Crystal record: Sc3Pd2GaSn3 (P-6)

Sc3Pd2GaSn3 was built from Sc3Pd2In4 (P-6; itself a constructed crystal) by replacing In by Ga, then replacing 75% of the Ga by Al in an ordered pattern, then replacing Al by Sn.

Method
Our DFT code relaxed the cell in r2SCAN, with our DFT code's soft PAW datasets, plane waves to 500 eV, Gaussian smearing of 0.1 eV. A copy was also relaxed with the hybrid HSE06 (our DFT code), PBEsol (VASP) and the machine-learned potential MACE-MPA-0.

Computing times, on virtual CPUs of a shared AMD EPYC server
Method | k-points | One run
r2SCAN (our DFT code) | 5×5×8 | 66 s on 1 CPU
r2SCAN (VASP) | 5×5×8 | not given
PBEsol (VASP) | 5×5×8 | not given
r2SCAN+SOC (our DFT code) | 5×5×8 | 88 s on 2 CPUs
TM (VASP) | 5×5×8 | not given
HSE06 (our DFT code) | 5×5×8 | 2.1 min on 6 CPUs
MACE-MPA-0 | n/a | under 1 s on 1 CPU
One run is the wall time to compute the 9-atom cell from scratch, at fixed geometry with those k-points, plus any analysis of its bands, orbitals and charges, which differs between methods.

HSE06 tends to make a metal's bands too wide and its moments too large, so a GGA is often nearer to measurement. The density of states is a broadened average over interpolated bands, and can be 20% or more from the value at the Fermi level itself.

Structure
The crystal is hexagonal (P-6). Its primitive cell in POSCAR format:
Sc3Pd2GaSn3
1.0
7.1452 0 0
-3.5726 6.1879 0
0 0 4.087
Sc Pd Ga Sn
3 2 1 3
Direct
0.0083 0.4094 0
0.4011 0.9917 0
0.5906 0.5989 0
0 0 0
0.3333 0.6667 0.5
0.6667 0.3333 0.5
0.2599 0.2654 0.5
0.0055 0.7401 0.5
0.7346 0.9945 0.5

Properties
Formation energy (eV/atom): r2SCAN gives −0.745, HSE06 gives −0.822, PBEsol gives −0.756, MACE-MPA-0 gives −0.715
Volume per atom (Å³): r2SCAN gives 20.08, HSE06 gives 20.04, PBEsol gives 19.61, MACE-MPA-0 gives 20.33
Bulk modulus (GPa): MACE-MPA-0 gives 88
Density of states at E_F (states/eV per atom): r2SCAN gives 0.48, HSE06 gives 0.35, PBEsol gives 0.57

It has no band gap in r2SCAN. It has none in HSE06 either.

Stability
At 0 K, MACE-MPA-0 finds it unstable, with imaginary vibration in a supercell of 18 atoms (down to 34i cm⁻¹).